Relaxed surfaces of CsCuHfSe3 (Pnma)

Miller indices refer to the conventional cell with roughly a = 16.3 Å, b = 3.9 Å, c = 10.3 Å. A slab's termination, or an adsorbate's site, needn't be the most stable one. Unless it was free, the lattice is the bulk crystal's, which may come from another functional.

A (100) slab (4 Cs, 4 Cu, 4 Hf and 12 Se atoms), relaxed in r2SCAN+rVV10:
24
Lattice="3.8956 0 0 0 10.2972 0 0 0 32.0949" pbc="T T F"
Cs 2.922 5.47 8.516
Se 0.974 7.818 10.093
Se 2.922 0.713 10.619
Se 0.974 3.893 10.739
Hf 2.922 8.548 11.789
Cu 0.974 6.137 11.858
Hf 0.974 1.721 12.183
Cu 2.922 4.212 12.217
Se 2.922 6.441 13.322
Se 0.974 9.561 13.36
Se 2.922 2.471 13.896
Cs 0.974 4.799 15.797
Cs 2.922 9.948 16.298
Se 0.974 7.619 18.199
Se 2.922 4.413 18.735
Se 0.974 1.293 18.773
Hf 2.922 6.87 19.912
Cu 0.974 9.36 19.878
Cu 2.922 0.988 20.237
Hf 0.974 3.399 20.306
Se 2.922 9.042 21.356
Se 0.974 5.862 21.476
Se 2.922 2.67 22.001
Cs 0.974 0.321 23.579

A (100) slab with CO added as an adsorbate (1 C, 8 Cs, 8 Cu, 8 Hf, 1 O and 24 Se atoms), relaxed in r2SCAN+rVV10 with the first 24 atoms held:
50
Lattice="7.7912 0 0 0 10.2972 0 0 0 32.0949" pbc="T T F"
Cs 2.922 5.47 7.266
Cs 6.817 5.47 7.266
Se 0.974 7.818 8.843
Se 4.869 7.818 8.843
Se 2.922 0.713 9.369
Se 6.817 0.713 9.369
Se 0.974 3.893 9.489
Se 4.869 3.893 9.489
Hf 2.922 8.548 10.539
Hf 6.817 8.548 10.539
Cu 0.974 6.137 10.608
Cu 4.869 6.137 10.608
Hf 0.974 1.721 10.933
Hf 4.869 1.721 10.933
Cu 2.922 4.212 10.967
Cu 6.817 4.212 10.967
Se 2.922 6.441 12.072
Se 6.817 6.441 12.072
Se 0.974 9.561 12.11
Se 4.869 9.561 12.11
Se 2.922 2.471 12.646
Se 6.817 2.471 12.646
Cs 0.974 4.799 14.547
Cs 4.869 4.799 14.547
Cs 2.925 9.952 15.046
Cs 6.82 9.951 15.046
Se 0.979 7.621 16.944
Se 4.874 7.621 16.944
Se 0.978 1.288 17.525
Se 4.874 1.288 17.524
Se 2.927 4.409 17.481
Se 6.822 4.413 17.484
Cu 0.971 9.357 18.63
Cu 4.88 9.356 18.63
Hf 2.927 6.864 18.656
Hf 6.822 6.876 18.656
Cu 2.926 0.99 18.989
Cu 6.822 0.984 18.991
Hf 0.976 3.397 19.055
Hf 4.876 3.396 19.056
Se 2.926 9.039 20.099
Se 6.822 9.039 20.113
Se 0.977 5.862 20.218
Se 4.874 5.863 20.217
Se 2.926 2.674 20.749
Se 6.821 2.671 20.75
Cs 0.991 0.325 22.353
Cs 4.861 0.324 22.352
O 2.952 6.656 23.202
C 2.926 7.782 23.224

A (100) slab with CO added as an adsorbate (1 C, 8 Cs, 8 Cu, 8 Hf, 1 O and 24 Se atoms), relaxed in r2SCAN+rVV10 with the first 24 atoms held:
50
Lattice="7.7912 0 0 0 10.2972 0 0 0 32.0949" pbc="T T F"
Cs 2.922 5.47 7.266
Cs 6.817 5.47 7.266
Se 0.974 7.818 8.843
Se 4.869 7.818 8.843
Se 2.922 0.713 9.369
Se 6.817 0.713 9.369
Se 0.974 3.893 9.489
Se 4.869 3.893 9.489
Hf 2.922 8.548 10.539
Hf 6.817 8.548 10.539
Cu 0.974 6.137 10.608
Cu 4.869 6.137 10.608
Hf 0.974 1.721 10.933
Hf 4.869 1.721 10.933
Cu 2.922 4.212 10.967
Cu 6.817 4.212 10.967
Se 2.922 6.441 12.072
Se 6.817 6.441 12.072
Se 0.974 9.561 12.11
Se 4.869 9.561 12.11
Se 2.922 2.471 12.646
Se 6.817 2.471 12.646
Cs 0.974 4.799 14.547
Cs 4.869 4.799 14.547
Cs 2.922 9.951 15.047
Cs 6.817 9.951 15.047
Se 0.974 7.62 16.943
Se 4.87 7.618 16.941
Se 0.974 1.292 17.522
Se 4.87 1.292 17.525
Se 2.922 4.41 17.484
Se 6.817 4.41 17.484
Cu 0.974 9.356 18.629
Cu 4.87 9.355 18.626
Hf 2.923 6.872 18.656
Hf 6.816 6.872 18.656
Cu 2.918 0.984 18.989
Cu 6.82 0.985 18.988
Hf 0.974 3.398 19.056
Hf 4.87 3.401 19.053
Se 2.924 9.039 20.102
Se 6.815 9.039 20.102
Se 0.974 5.863 20.216
Se 4.87 5.862 20.221
Se 2.921 2.667 20.752
Se 6.819 2.667 20.753
Cs 4.87 0.323 22.341
Cs 0.974 0.298 22.357
C 0.976 3.533 23.532
O 0.978 4.657 23.616
